Relaxed crystal structures

InAlF4 (P4/mmm), relaxed in r2SCAN+rVV10:
{"group": "P4/mmm", "cell": {"a": 3.624, "c": 6.272}, "sites": [["In", "1d", 0.5, 0.5, 0.5], ["Al", "1a", 0, 0, 0], ["F", "2f", 0, 0.5, 0], ["F", "2g", 0, 0, 0.2828]]}

PbGeF4 (P4/nmm), relaxed in r2SCAN+rVV10:
{"group": "P4/nmm", "origin": 2, "cell": {"a": 4.163, "c": 9.962}, "sites": [["Pb", "2c", 0.25, 0.25, 0.1399], ["Ge", "2c", 0.25, 0.25, 0.6226], ["F", "2a", 0.75, 0.25, 0], ["F", "2c", 0.25, 0.25, 0.8114], ["F", "4f", 0.75, 0.25, 0.3269]]}

InBF4 (F-43m), relaxed in r2SCAN+rVV10:
{"group": "F-43m", "cell": {"a": 7.253}, "sites": [["In", "4b", 0.5, 0.5, 0.5], ["B", "4a", 0, 0, 0], ["F", "16e", 0.1115, 0.1115, 0.1115]]}

InBF4 (P-43m), relaxed in r2SCAN+rVV10:
{"group": "P-43m", "cell": {"a": 4.634}, "sites": [["In", "1b", 0.5, 0.5, 0.5], ["B", "1a", 0, 0, 0], ["F", "4e", 0.1745, 0.1745, 0.1745]]}

InBF4 (I41/amd), relaxed in r2SCAN+rVV10:
{"group": "I4_1/amd", "origin": 2, "cell": {"a": 5.158, "c": 13.154}, "sites": [["In", "4a", 0, 0.75, 0.125], ["B", "4b", 0, 0.25, 0.375], ["F", "16h", 0, 0.0269, 0.3141]]}

InBF4 (F-43m), relaxed in r2SCAN+rVV10:
{"group": "F-43m", "cell": {"a": 7.465}, "sites": [["In", "4d", 0.75, 0.75, 0.75], ["B", "4a", 0, 0, 0], ["F", "16e", 0.1083, 0.1083, 0.1083]]}

GaAlF4 (P4/mmm), relaxed in r2SCAN+rVV10:
{"group": "P4/mmm", "cell": {"a": 3.589, "c": 6.141}, "sites": [["Ga", "1d", 0.5, 0.5, 0.5], ["Al", "1a", 0, 0, 0], ["F", "2f", 0, 0.5, 0], ["F", "2g", 0, 0, 0.2896]]}

PbSnF4 (R-3m), relaxed in r2SCAN+rVV10:
{"group": "R-3m", "cell": {"a": 4.135, "c": 20.222}, "sites": [["Pb", "3a", 0, 0, 0], ["Sn", "3b", 0, 0, 0.5], ["F", "6c", 0, 0, 0.1266], ["F", "6c", 0, 0, 0.3765]]}

InBF4 (P4/nmm), relaxed in r2SCAN+rVV10:
{"group": "P4/nmm", "origin": 2, "cell": {"a": 6.391, "c": 4.296}, "sites": [["In", "2c", 0.25, 0.25, 0.5785], ["B", "2a", 0.75, 0.25, 0], ["F", "8i", 0.25, 0.5711, 0.1886]]}
